Relaxed structures: Fdd2 PdF4(010) on Fd-3m Si(100)

3 cells of PdF4(010) on 5 of Si(100), with [001] along [001]; the film is strained by −0.5% and −2.8% in the plane and +1.7% along its normal. The learned potential PET-MAD placed the film on the substrate, for up to three pairs of terminations. DFT then relaxed up to 6 Å on each side of the interface, with the rest of the substrate held and the rest of the film rigid, and the same atoms of each slab alone.

The interface (120 F, 10 H, 30 Pd and 85 Si atoms), relaxed in r2SCAN+rVV10:
245
Lattice="3.8403 3.8403 0 -11.5209 7.6806 0 0 0 61.44" pbc="T T F"
H -1.918 1.659 6.548
H -5.758 5.5 6.548
H -1.917 5.5 6.548
H -9.598 9.34 6.548
H -5.758 9.34 6.548
H -1.926 3.691 7.698
H 1.915 3.691 7.698
H -9.606 7.531 7.698
H -5.766 7.531 7.698
H -1.926 7.531 7.698
Si -1.921 2.223 7.922
Si 1.92 2.223 7.922
Si -5.761 6.063 7.922
Si -1.921 6.063 7.922
Si -5.761 9.904 7.922
Si -0.001 1.895 9.213
Si -7.682 5.736 9.213
Si -3.842 5.736 9.213
Si -0.001 5.736 9.213
Si -7.682 9.576 9.213
Si -3.84 3.818 10.569
Si 0 3.818 10.569
Si -7.68 7.658 10.569
Si -3.84 7.658 10.569
Si -7.68 11.498 10.569
Si -5.761 3.842 11.925
Si -1.921 3.842 11.925
Si 1.92 3.842 11.925
Si -9.601 7.683 11.925
Si -5.761 7.683 11.925
Si -1.92 1.92 13.28
Si 1.92 1.92 13.28
Si -5.76 5.76 13.28
Si -1.92 5.76 13.28
Si -5.76 9.601 13.28
Si 0 1.92 14.638
Si -7.681 5.76 14.638
Si -3.84 5.76 14.638
Si 0 5.76 14.638
Si -7.681 9.601 14.638
Si 0 0 15.995
Si -3.84 3.84 15.995
Si 0 3.84 15.995
Si -7.681 7.681 15.995
Si -3.84 7.681 15.995
Si -5.76 3.84 17.353
Si -1.92 3.84 17.353
Si 1.92 3.84 17.353
Si -9.601 7.681 17.353
Si -5.76 7.681 17.353
Si -1.92 1.92 18.711
Si 1.92 1.92 18.711
Si -5.76 5.76 18.711
Si -1.92 5.76 18.711
Si -5.76 9.601 18.711
Si 0 1.92 20.069
Si -7.681 5.76 20.069
Si -3.84 5.76 20.069
Si 0 5.76 20.069
Si -7.681 9.601 20.069
Si 0 0 21.426
Si -3.84 3.84 21.426
Si 0 3.84 21.426
Si -7.681 7.681 21.426
Si -3.84 7.681 21.426
Si -5.76 3.84 22.784
Si -1.92 3.84 22.784
Si 1.92 3.84 22.784
Si -9.601 7.681 22.784
Si -5.76 7.681 22.784
Si -1.92 1.92 24.142
Si 1.92 1.92 24.142
Si -5.76 5.76 24.142
Si -1.92 5.76 24.142
Si -5.76 9.601 24.142
Si -7.677 5.772 25.45
Si -0.008 1.979 25.525
Si -3.829 5.726 25.532
Si 0.001 5.704 25.525
Si -7.68 9.612 25.47
Si -0.026 0.02 26.802
Si -7.621 7.686 26.793
Si -3.853 7.727 26.812
Si -3.764 3.752 26.91
Si -0.053 3.842 27.028
Si -9.573 7.654 28.024
Si -5.749 3.854 28.12
Si -5.761 7.671 28.228
Si 1.974 3.923 28.254
Si -1.981 3.863 28.505
Si 1.799 1.861 29.344
Si -5.036 5.734 29.309
Si -5.501 9.657 29.426
Si -2.658 5.915 29.451
F -7.826 5.691 29.912
Si -2.209 1.65 30.04
F 0.324 1.916 29.967
F 0.092 5.102 30.304
F -8.781 9.28 30.58
F -6.402 10.011 30.659
F -5.4 5.44 30.843
Pd -2.065 3.702 30.907
F -2.314 6.252 30.991
F 2.408 4.724 31.258
F -7.038 7.587 31.719
F -3.76 3.864 32.415
F -4.833 9.211 32.483
F 1.365 2.642 32.563
Pd -6.741 5.973 32.639
Pd 3.218 3.333 32.652
F -10.263 7.687 32.84
F -1.202 3.093 32.951
F -4.674 6.299 33.127
F 0.509 5.025 33.209
F -6.309 4.217 33.408
F -7.673 9.371 33.499
Pd 0.383 3.381 34.075
Pd -4.482 4.612 34.055
Pd -5.855 9.847 34.071
F -2.76 4.968 34.639
F -7.925 6.386 34.604
F -0.86 6.714 34.944
F 0.261 1.573 34.97
F 2.027 3.579 34.963
F -5.975 8.007 34.969
F -0.471 4.156 35.634
F -5.378 5.407 35.646
F -8.698 8.609 35.628
F -2.278 2.245 35.663
F -3.556 7.379 35.666
F -6.774 10.562 35.683
Pd -0.063 5.92 36.52
Pd -5.183 7.2 36.52
Pd -10.304 8.48 36.52
F -0.55 0.515 37.411
F 1.361 2.434 37.38
F -3.759 3.715 37.38
F -1.83 5.636 37.411
F -6.951 6.916 37.411
F -5.04 8.835 37.38
F 0.735 4.989 38.025
F -4.385 6.269 38.025
F -9.505 7.549 38.025
F -1.196 3.075 38.059
F -6.316 4.356 38.059
F -7.596 9.476 38.059
Pd -1.341 1.442 38.92
Pd -2.621 6.562 38.92
Pd -7.742 7.843 38.92
F 0.246 1.633 39.83
F 2.202 3.512 39.806
F -2.919 4.792 39.806
F -8.039 6.072 39.806
F -1.035 6.754 39.83
F -6.155 8.034 39.83
F -2.28 2.231 40.426
F -0.391 4.187 40.414
F -5.511 5.467 40.414
F -3.561 7.351 40.426
F -8.681 8.631 40.426
F -6.791 10.588 40.414
Pd -1.983 4 41.317
Pd -7.104 5.28 41.317
Pd -8.384 10.4 41.317
F -0.559 0.514 42.178
F 1.37 2.435 42.208
F -3.75 3.716 42.208
F -1.839 5.635 42.178
F -6.96 6.915 42.178
F -5.03 8.836 42.208
F -1.185 3.069 42.822
F -6.305 4.349 42.822
F -7.585 9.47 42.822
F 0.724 4.995 42.856
F -4.396 6.276 42.856
F -9.516 7.556 42.856
Pd 0.579 3.362 43.717
Pd -4.542 4.642 43.717
Pd -5.822 9.763 43.717
F 0.282 1.591 44.603
F 2.166 3.553 44.627
F -2.955 4.833 44.627
F -8.075 6.114 44.627
F -0.999 6.712 44.603
F -6.119 7.992 44.603
F -2.311 2.267 45.212
F -0.36 4.151 45.224
F -5.481 5.431 45.224
F -3.591 7.388 45.212
F -8.711 8.668 45.212
F -6.761 10.552 45.224
Pd -0.063 5.92 46.114
Pd -5.183 7.2 46.114
Pd -10.304 8.48 46.114
F -0.55 0.515 47.005
F 1.361 2.434 46.975
F -3.759 3.715 46.975
F -1.83 5.636 47.005
F -6.951 6.916 47.005
F -5.04 8.835 46.975
F 0.735 4.989 47.619
F -4.385 6.269 47.619
F -9.505 7.549 47.619
F -1.196 3.075 47.653
F -6.316 4.356 47.653
F -7.596 9.476 47.653
Pd -1.341 1.442 48.514
Pd -2.621 6.562 48.514
Pd -7.742 7.843 48.514
F 0.284 1.593 49.364
F 2.223 3.501 49.389
F -2.897 4.781 49.389
F -8.017 6.061 49.389
F -0.996 6.713 49.364
F -6.117 7.993 49.364
F -2.264 2.214 50.037
F -3.544 7.335 50.037
F -8.665 8.615 50.037
F -0.342 4.172 50.183
F -5.462 5.452 50.183
F -6.742 10.572 50.183
Pd -2.022 3.99 50.934
Pd -7.142 5.27 50.934
Pd -8.422 10.39 50.934
F 1.305 2.396 51.726
F -3.815 3.676 51.726
F -5.095 8.797 51.726
F -0.635 0.489 51.823
F -1.916 5.609 51.823
F -7.036 6.889 51.823
F -1.303 3.026 52.449
F -6.423 4.306 52.449
F -7.703 9.427 52.449
F 0.683 4.898 52.838
F -4.437 6.178 52.838
F -9.557 7.459 52.838
Pd 0.473 3.15 53.366
Pd -4.647 4.43 53.366
Pd -5.927 9.55 53.366
F 2.069 3.039 54.271
F -3.052 4.319 54.271
F -8.172 5.599 54.271
F -0.428 3.632 54.904
F -5.548 4.912 54.904
F -6.828 10.032 54.904

The strained slab of Fdd2 PdF4(010) alone (120 F and 30 Pd atoms), relaxed in r2SCAN+rVV10:
150
Lattice="3.8403 3.8403 0 -11.5209 7.6806 0 0 0 38.4" pbc="T T F"
F 0.315 5.736 7.225
F -4.805 7.071 7.191
F -9.932 8.338 7.207
F -1.614 3.739 7.571
F -6.728 5.057 7.59
F -8.009 10.163 7.587
F -2.444 6.325 8.132
F -1.163 1.177 8.182
F -7.573 7.592 8.152
Pd -2.424 2.449 8.59
Pd -3.705 7.585 8.573
Pd -8.828 8.861 8.583
F 1.211 2.555 9.034
F -3.908 3.827 9.025
F -5.195 8.949 9.027
F 0.389 5.068 9.831
F -4.74 6.337 9.793
F -9.864 7.622 9.807
F -1.335 3.047 10.149
F -2.615 8.136 10.149
F -7.737 9.426 10.153
Pd 0.536 3.338 10.665
Pd -4.585 4.618 10.65
Pd -5.866 9.739 10.655
F -2.852 4.935 11.242
F -7.97 6.207 11.243
F 2.269 3.634 11.268
F 0.399 1.575 11.564
F -0.878 6.701 11.566
F -5.996 7.978 11.563
F -2.234 2.213 12.294
F -0.261 4.107 12.281
F -5.381 5.392 12.267
F -3.514 7.335 12.295
F -8.635 8.611 12.294
F -6.659 10.51 12.274
Pd -0.024 5.9 13.129
Pd -5.145 7.18 13.129
Pd -10.265 8.46 13.129
F -0.511 0.496 14.019
F 1.4 2.415 13.989
F -3.721 3.695 13.989
F -1.791 5.616 14.019
F -6.912 6.896 14.019
F -5.001 8.815 13.989
F 0.774 4.969 14.633
F -4.346 6.25 14.633
F -9.467 7.53 14.633
F -1.157 3.056 14.668
F -6.277 4.336 14.668
F -7.557 9.456 14.668
Pd -1.302 1.422 15.528
Pd -2.583 6.543 15.528
Pd -7.703 7.823 15.528
F 0.284 1.613 16.438
F 2.241 3.492 16.415
F -2.88 4.772 16.415
F -8 6.052 16.415
F -0.996 6.734 16.438
F -6.116 8.014 16.438
F -2.242 2.211 17.035
F -0.352 4.168 17.023
F -5.472 5.448 17.023
F -3.522 7.332 17.035
F -8.642 8.612 17.035
F -6.752 10.568 17.023
Pd -1.944 3.98 17.926
Pd -7.065 5.26 17.926
Pd -8.345 10.381 17.926
F -0.52 0.495 18.786
F 1.409 2.416 18.816
F -3.712 3.696 18.816
F -1.8 5.615 18.786
F -6.921 6.895 18.786
F -4.992 8.816 18.816
F -1.146 3.049 19.43
F -6.266 4.329 19.43
F -7.546 9.45 19.43
F 0.763 4.976 19.465
F -4.357 6.256 19.465
F -9.477 7.536 19.465
Pd 0.618 3.342 20.326
Pd -4.503 4.622 20.326
Pd -5.783 9.743 20.326
F 0.32 1.572 21.212
F 2.204 3.534 21.235
F -2.916 4.814 21.235
F -8.036 6.094 21.235
F -0.96 6.692 21.212
F -6.08 7.972 21.212
F -2.272 2.248 21.82
F -0.321 4.131 21.832
F -5.442 5.412 21.832
F -3.552 7.368 21.82
F -8.672 8.648 21.82
F -6.722 10.532 21.832
Pd -0.024 5.9 22.723
Pd -5.145 7.18 22.723
Pd -10.265 8.46 22.723
F -0.511 0.496 23.614
F 1.4 2.415 23.583
F -3.721 3.695 23.583
F -1.791 5.616 23.614
F -6.912 6.896 23.614
F -5.001 8.815 23.583
F 0.774 4.969 24.228
F -4.346 6.25 24.228
F -9.467 7.53 24.228
F -1.157 3.056 24.262
F -6.277 4.336 24.262
F -7.557 9.456 24.262
Pd -1.302 1.422 25.123
Pd -2.583 6.543 25.123
Pd -7.703 7.823 25.123
F 0.323 1.573 25.972
F 2.262 3.481 25.997
F -2.858 4.761 25.997
F -7.979 6.042 25.997
F -0.957 6.693 25.972
F -6.078 7.974 25.972
F -2.225 2.195 26.645
F -3.506 7.315 26.645
F -8.626 8.595 26.645
F -0.303 4.152 26.792
F -5.423 5.432 26.792
F -6.703 10.553 26.792
Pd -1.983 3.97 27.542
Pd -7.103 5.25 27.542
Pd -8.383 10.371 27.542
F 1.344 2.376 28.335
F -3.776 3.656 28.335
F -5.056 8.777 28.335
F -0.597 0.469 28.432
F -1.877 5.589 28.432
F -6.997 6.869 28.432
F -1.264 3.007 29.057
F -6.384 4.287 29.057
F -7.664 9.407 29.057
F 0.722 4.879 29.447
F -4.398 6.159 29.447
F -9.518 7.439 29.447
Pd 0.512 3.13 29.975
Pd -4.608 4.41 29.975
Pd -5.888 9.531 29.975
F 2.108 3.019 30.88
F -3.013 4.299 30.88
F -8.133 5.579 30.88
F -0.389 3.612 31.512
F -5.509 4.892 31.512
F -6.79 10.012 31.512
